Relaxed crystal structures

GaAl3As4 (Pmn21), relaxed in r2SCAN+rVV10:
{"group": "Pmn2_1", "cell": {"a": 7.986, "b": 6.909, "c": 6.576}, "sites": [["Ga", "2a", 0, 0.8337, 0.5], ["Al", "2a", 0, 0.166, -0.001], ["Al", "4b", 0.2498, 0.3333, 0.499], ["As", "2a", 0, 0.8326, 0.8738], ["As", "2a", 0, 0.1666, 0.373], ["As", "4b", 0.2501, 0.333, 0.8731]]}

GaAl4As5 (Cmc21), relaxed in r2SCAN+rVV10:
{"group": "Cmc2_1", "cell": {"a": 19.961, "b": 6.914, "c": 6.575}, "sites": [["Ga", "4a", 0, 0.3337, 0.001], ["Al", "8b", 0.1998, 0.3336, 0.0002], ["Al", "8b", 0.4001, 0.3332, 0.0002], ["As", "4a", 0, 0.3335, 0.3749], ["As", "8b", 0.2001, 0.333, 0.3742], ["As", "8b", 0.4002, 0.3333, 0.3743]]}

GaAl4As5 (R3m), relaxed in r2SCAN+rVV10:
{"group": "R3m", "cell": {"a": 3.999, "c": 49.114}, "sites": [["Al", "3a", 0, 0, 0], ["Al", "3a", 0, 0, 0.1335], ["Al", "3a", 0, 0, 0.4001], ["Al", "3a", 0, 0, 0.5998], ["Ga", "3a", 0, 0, 0.8668], ["As", "3a", 0, 0, 0.0499], ["As", "3a", 0, 0, 0.1834], ["As", "3a", 0, 0, 0.4502], ["As", "3a", 0, 0, 0.65], ["As", "3a", 0, 0, 0.9166]]}

GaAl3As4 (P3m1), relaxed in r2SCAN+rVV10:
{"group": "P3m1", "cell": {"a": 3.998, "c": 13.104}, "sites": [["Al", "1a", 0, 0, 0], ["Ga", "1b", "1/3", "2/3", 0.2508], ["Al", "1c", "2/3", "1/3", 0.4997], ["Al", "1b", "1/3", "2/3", 0.7502], ["As", "1a", 0, 0, 0.1879], ["As", "1b", "1/3", "2/3", 0.4374], ["As", "1c", "2/3", "1/3", 0.6876], ["As", "1b", "1/3", "2/3", 0.9372]]}

MgGaB6 (Cmce), relaxed in r2SCAN+rVV10:
{"group": "Cmce", "cell": {"a": 6.202, "b": 11.385, "c": 8.578}, "sites": [["B", "16g", 0.1604, -0.0327, 0.1638], ["B", "16g", 0.2328, 0.0781, 0.0276], ["B", "8f", 0, 0.1011, 0.1423], ["B", "8f", 0, 0.1449, -0.0609], ["Ga", "8f", 0, 0.1688, 0.3709], ["Mg", "8f", 0, 0.1751, 0.6521]]}

GaAl4As5 (P3m1), relaxed in r2SCAN+rVV10:
{"group": "P3m1", "cell": {"a": 4.001, "c": 16.366}, "sites": [["Al", "1a", 0, 0, 0], ["Al", "1b", "1/3", "2/3", 0.2002], ["Ga", "1c", "2/3", "1/3", 0.4], ["Al", "1a", 0, 0, 0.5989], ["Al", "1b", "1/3", "2/3", 0.7993], ["As", "1a", 0, 0, 0.1504], ["As", "1b", "1/3", "2/3", 0.3498], ["As", "1c", "2/3", "1/3", 0.5495], ["As", "1a", 0, 0, 0.7489], ["As", "1b", "1/3", "2/3", 0.9496]]}
